Relaxed point defects in PbSrS2 (R-3m)

Each is one defect in a periodic cell, named by the atoms that it adds and removes. Nearby atoms may have rearranged, and its site needn't be the most stable one. Unless it was free, the lattice is the bulk crystal's, which may come from another functional.

One Pb vacancy (Pb15S32Sr16), relaxed in r2SCAN+rVV10:
63
Lattice="8.4629 -4.8861 -6.9329 0 9.7721 -6.9329 16.9258 9.7721 -6.9329" pbc="T T T"
S 21.155 12.214 -19.06
Sr 23.308 13.457 -17.427
S 19.049 10.998 -15.62
Pb 14.799 8.544 -13.818
Pb 19.053 8.544 -13.818
Pb 16.926 12.228 -13.818
S 12.697 2.442 -12.127
S 16.926 2.452 -12.112
S 14.856 6.132 -12.097
S 18.995 6.132 -12.097
S 10.668 6.159 -12.14
S 23.183 6.159 -12.14
S 8.463 9.775 -12.127
S 12.738 9.8 -12.097
S 16.926 9.772 -12.082
S 10.586 13.432 -12.112
S 14.808 13.385 -12.097
S 16.926 16.997 -12.14
Sr 10.543 3.685 -10.494
Sr 8.463 7.288 -10.494
Sr 14.803 3.677 -10.399
Sr 19.049 3.677 -10.399
Sr 12.694 7.329 -10.399
Sr 10.586 10.981 -10.399
Sr 12.709 14.658 -10.399
Sr 16.926 7.37 -10.304
Sr 14.845 10.973 -10.304
S 8.463 -2.339 -8.658
S 14.802 1.226 -8.687
S 6.345 1.274 -8.702
S 10.581 1.274 -8.702
S 4.276 4.858 -8.702
S 8.463 4.886 -8.717
S 12.65 4.858 -8.702
S 16.926 4.883 -8.672
S 2.206 8.499 -8.658
S 6.393 8.526 -8.702
S 10.532 8.526 -8.702
S 14.72 8.499 -8.658
S 8.463 12.206 -8.687
S 12.692 12.217 -8.672
Pb 8.463 2.43 -6.981
Pb 6.336 6.114 -6.981
Pb 10.59 6.114 -6.981
Pb 6.402 -1.316 -6.933
Pb 10.524 -1.316 -6.933
Pb 4.231 2.443 -6.933
Pb 12.694 2.443 -6.933
Pb 2.061 6.203 -6.933
Pb 14.865 6.203 -6.933
Pb 4.122 9.772 -6.933
Pb 8.463 9.772 -6.933
Pb 12.804 9.772 -6.933
S 4.187 0.028 -5.164
S 2.118 3.612 -5.164
S 6.339 3.66 -5.179
Sr 4.231 -2.443 -3.466
Sr 6.34 1.209 -3.466
Sr 0 4.886 -3.466
Sr 4.217 4.886 -3.466
Sr 8.463 4.886 -3.466
Sr 2.08 1.201 -3.372
S 4.234 2.445 -1.739
